Relaxed surfaces of Zr3Ru4Hf2Pt2 (I4/mmm)

Miller indices refer to the conventional cell with roughly a = 3.3 Å, c = 35.1 Å. A slab's termination, or an adsorbate's site, needn't be the most stable one. Unless it was free, the lattice is the bulk crystal's, which may come from another functional.

A (001) slab (2 Hf, 2 Pt, 4 Ru and 3 Zr atoms), relaxed in RPBE:
11
Lattice="3.338 0 0 0 3.338 0 0 0 30.8329" pbc="T T F"
Pt 0 0 7.459
Zr 1.669 1.669 8.883
Ru 0 0 10.578
Hf 1.669 1.669 12.178
Ru 0 0 13.786
Zr 1.669 1.669 15.416
Ru 0 0 17.047
Hf 1.669 1.669 18.655
Ru 0 0 20.255
Zr 1.669 1.669 21.95
Pt 0 0 23.374

A (001) slab with H added as an adsorbate (1 H, 8 Hf, 8 Pt, 16 Ru and 12 Zr atoms), relaxed in RPBE with the first 24 atoms held:
45
Lattice="6.6759 0 0 0 6.6759 0 0 0 30.8329" pbc="T T F"
Pt 0 0 6.209
Pt 3.338 0 6.209
Pt 0 3.338 6.209
Pt 3.338 3.338 6.209
Zr 1.669 1.669 7.633
Zr 5.007 1.669 7.633
Zr 1.669 5.007 7.633
Zr 5.007 5.007 7.633
Ru 0 0 9.328
Ru 3.338 0 9.328
Ru 0 3.338 9.328
Ru 3.338 3.338 9.328
Hf 1.669 1.669 10.928
Hf 5.007 1.669 10.928
Hf 1.669 5.007 10.928
Hf 5.007 5.007 10.928
Ru 0 0 12.536
Ru 3.338 0 12.536
Ru 0 3.338 12.536
Ru 3.338 3.338 12.536
Zr 1.669 1.669 14.166
Zr 5.007 1.669 14.166
Zr 1.669 5.007 14.166
Zr 5.007 5.007 14.166
Ru 0 0 15.794
Ru 3.338 0 15.805
Ru 0 3.338 15.795
Ru 3.338 3.338 15.795
Hf 1.671 1.668 17.415
Hf 5.006 1.668 17.414
Hf 1.672 5.009 17.416
Hf 5.006 5.009 17.416
Ru 0.001 0 18.997
Ru 3.339 0.001 19.032
Ru 0.001 3.339 19.003
Ru 3.339 3.338 18.997
Zr 1.665 1.674 20.713
Zr 5.012 1.674 20.714
Zr 1.666 5.005 20.717
Zr 5.012 5.005 20.717
Pt 0.001 0.003 22.099
Pt 3.338 0.006 22.105
Pt 0.001 3.338 22.146
Pt 3.338 3.338 22.098
H 3.335 0.017 23.713

A (001) slab with H added as an adsorbate (1 H, 8 Hf, 8 Pt, 16 Ru and 12 Zr atoms), relaxed in RPBE with the first 24 atoms held:
45
Lattice="6.6759 0 0 0 6.6759 0 0 0 30.8329" pbc="T T F"
Pt 0 0 6.209
Pt 3.338 0 6.209
Pt 0 3.338 6.209
Pt 3.338 3.338 6.209
Zr 1.669 1.669 7.633
Zr 5.007 1.669 7.633
Zr 1.669 5.007 7.633
Zr 5.007 5.007 7.633
Ru 0 0 9.328
Ru 3.338 0 9.328
Ru 0 3.338 9.328
Ru 3.338 3.338 9.328
Hf 1.669 1.669 10.928
Hf 5.007 1.669 10.928
Hf 1.669 5.007 10.928
Hf 5.007 5.007 10.928
Ru 0 0 12.536
Ru 3.338 0 12.536
Ru 0 3.338 12.536
Ru 3.338 3.338 12.536
Zr 1.669 1.669 14.166
Zr 5.007 1.669 14.166
Zr 1.669 5.007 14.166
Zr 5.007 5.007 14.166
Ru 0 0.001 15.791
Ru 3.338 0.002 15.798
Ru 0 3.337 15.791
Ru 3.338 3.336 15.798
Hf 1.669 1.669 17.436
Hf 5.007 1.669 17.436
Hf 1.668 5.007 17.4
Hf 5.008 5.007 17.4
Ru 0 0.015 19.011
Ru 3.338 0.015 19.006
Ru 0 3.323 19.011
Ru 3.338 3.323 19.006
Zr 1.673 5.007 20.655
Zr 5.003 5.007 20.655
Zr 1.657 1.669 20.792
Zr 5.019 1.669 20.792
Pt 3.338 3.391 22.119
Pt 3.338 6.623 22.119
Pt 0 3.52 22.226
Pt 0 6.494 22.226
H 0 1.669 22.504

A (001) slab with OH added as an adsorbate (1 H, 8 Hf, 1 O, 8 Pt, 16 Ru and 12 Zr atoms), relaxed in RPBE with the first 24 atoms held:
46
Lattice="6.6759 0 0 0 6.6759 0 0 0 30.8329" pbc="T T F"
Pt 0 0 6.209
Pt 3.338 0 6.209
Pt 0 3.338 6.209
Pt 3.338 3.338 6.209
Zr 1.669 1.669 7.633
Zr 5.007 1.669 7.633
Zr 1.669 5.007 7.633
Zr 5.007 5.007 7.633
Ru 0 0 9.328
Ru 3.338 0 9.328
Ru 0 3.338 9.328
Ru 3.338 3.338 9.328
Hf 1.669 1.669 10.928
Hf 5.007 1.669 10.928
Hf 1.669 5.007 10.928
Hf 5.007 5.007 10.928
Ru 0 0 12.536
Ru 3.338 0 12.536
Ru 0 3.338 12.536
Ru 3.338 3.338 12.536
Zr 1.669 1.669 14.166
Zr 5.007 1.669 14.166
Zr 1.669 5.007 14.166
Zr 5.007 5.007 14.166
Ru 3.338 3.337 15.796
Ru 6.675 3.337 15.793
Ru -0.001 6.675 15.813
Ru 3.338 6.675 15.796
Hf 1.667 1.667 17.412
Hf 5.007 1.667 17.414
Hf 1.667 5.006 17.413
Hf 5.007 5.006 17.414
Ru 0 3.337 18.993
Ru 3.338 3.339 19.003
Ru 3.337 6.674 18.999
Ru 6.674 6.672 19.049
Zr 1.671 1.673 20.698
Zr 5.005 1.674 20.706
Zr 1.672 5.003 20.702
Zr 5.004 5.001 20.707
Pt 0.004 0.017 22.111
Pt 3.337 0.003 22.089
Pt 0.004 3.336 22.097
Pt 3.332 3.331 22.133
O 6.664 6.597 24.093
H 0.117 0.812 24.467

A (001) slab with OH added as an adsorbate (1 H, 8 Hf, 1 O, 8 Pt, 16 Ru and 12 Zr atoms), relaxed in RPBE with the first 24 atoms held:
46
Lattice="6.6759 0 0 0 6.6759 0 0 0 30.8329" pbc="T T F"
Pt 0 0 6.209
Pt 3.338 0 6.209
Pt 0 3.338 6.209
Pt 3.338 3.338 6.209
Zr 1.669 1.669 7.633
Zr 5.007 1.669 7.633
Zr 1.669 5.007 7.633
Zr 5.007 5.007 7.633
Ru 0 0 9.328
Ru 3.338 0 9.328
Ru 0 3.338 9.328
Ru 3.338 3.338 9.328
Hf 1.669 1.669 10.928
Hf 5.007 1.669 10.928
Hf 1.669 5.007 10.928
Hf 5.007 5.007 10.928
Ru 0 0 12.536
Ru 3.338 0 12.536
Ru 0 3.338 12.536
Ru 3.338 3.338 12.536
Zr 1.669 1.669 14.166
Zr 5.007 1.669 14.166
Zr 1.669 5.007 14.166
Zr 5.007 5.007 14.166
Ru 0.006 0.007 15.795
Ru 3.332 0.007 15.795
Ru 0.007 3.333 15.792
Ru 3.331 3.333 15.792
Hf 5.007 5.008 17.336
Hf 5.007 1.671 17.415
Hf 1.669 5.01 17.417
Hf 1.669 1.671 17.497
Ru 0.015 0.015 18.996
Ru 3.323 0.015 18.996
Ru 0.018 3.322 18.986
Ru 3.32 3.322 18.986
Zr 5.007 5.008 20.454
Zr 5.007 1.676 20.668
Zr 1.669 4.995 20.678
Zr 1.669 1.683 21.202
Pt 3.51 6.517 22.049
Pt 6.504 6.517 22.049
Pt 3.518 3.515 22.083
Pt 6.496 3.515 22.083
O 1.669 1.42 23.253
H 1.669 2.009 24.024

A (001) slab with OH added as an adsorbate (1 H, 8 Hf, 1 O, 8 Pt, 16 Ru and 12 Zr atoms), relaxed in RPBE with the first 24 atoms held:
46
Lattice="6.6759 0 0 0 6.6759 0 0 0 30.8329" pbc="T T F"
Pt 0 0 6.209
Pt 3.338 0 6.209
Pt 0 3.338 6.209
Pt 3.338 3.338 6.209
Zr 1.669 1.669 7.633
Zr 5.007 1.669 7.633
Zr 1.669 5.007 7.633
Zr 5.007 5.007 7.633
Ru 0 0 9.328
Ru 3.338 0 9.328
Ru 0 3.338 9.328
Ru 3.338 3.338 9.328
Hf 1.669 1.669 10.928
Hf 5.007 1.669 10.928
Hf 1.669 5.007 10.928
Hf 5.007 5.007 10.928
Ru 0 0 12.536
Ru 3.338 0 12.536
Ru 0 3.338 12.536
Ru 3.338 3.338 12.536
Zr 1.669 1.669 14.166
Zr 5.007 1.669 14.166
Zr 1.669 5.007 14.166
Zr 5.007 5.007 14.166
Ru 3.344 -0.001 15.808
Ru 6.67 -0.001 15.808
Ru 3.342 3.338 15.79
Ru 6.672 3.338 15.79
Hf 1.669 1.667 17.386
Hf 5.007 1.668 17.433
Hf 1.669 5.008 17.389
Hf 5.007 5.007 17.435
Ru 3.345 3.338 18.983
Ru 6.669 3.338 18.983
Ru 3.355 6.674 19.032
Ru 6.659 6.674 19.032
Zr 1.669 1.721 20.602
Zr 1.669 4.955 20.609
Zr 5.007 1.653 20.788
Zr 5.007 5.019 20.793
Pt 0.163 0.007 22.063
Pt 3.175 0.007 22.063
Pt 0.04 3.33 22.129
Pt 3.298 3.33 22.129
O 1.669 6.649 23.747
H 1.669 0.853 24.168
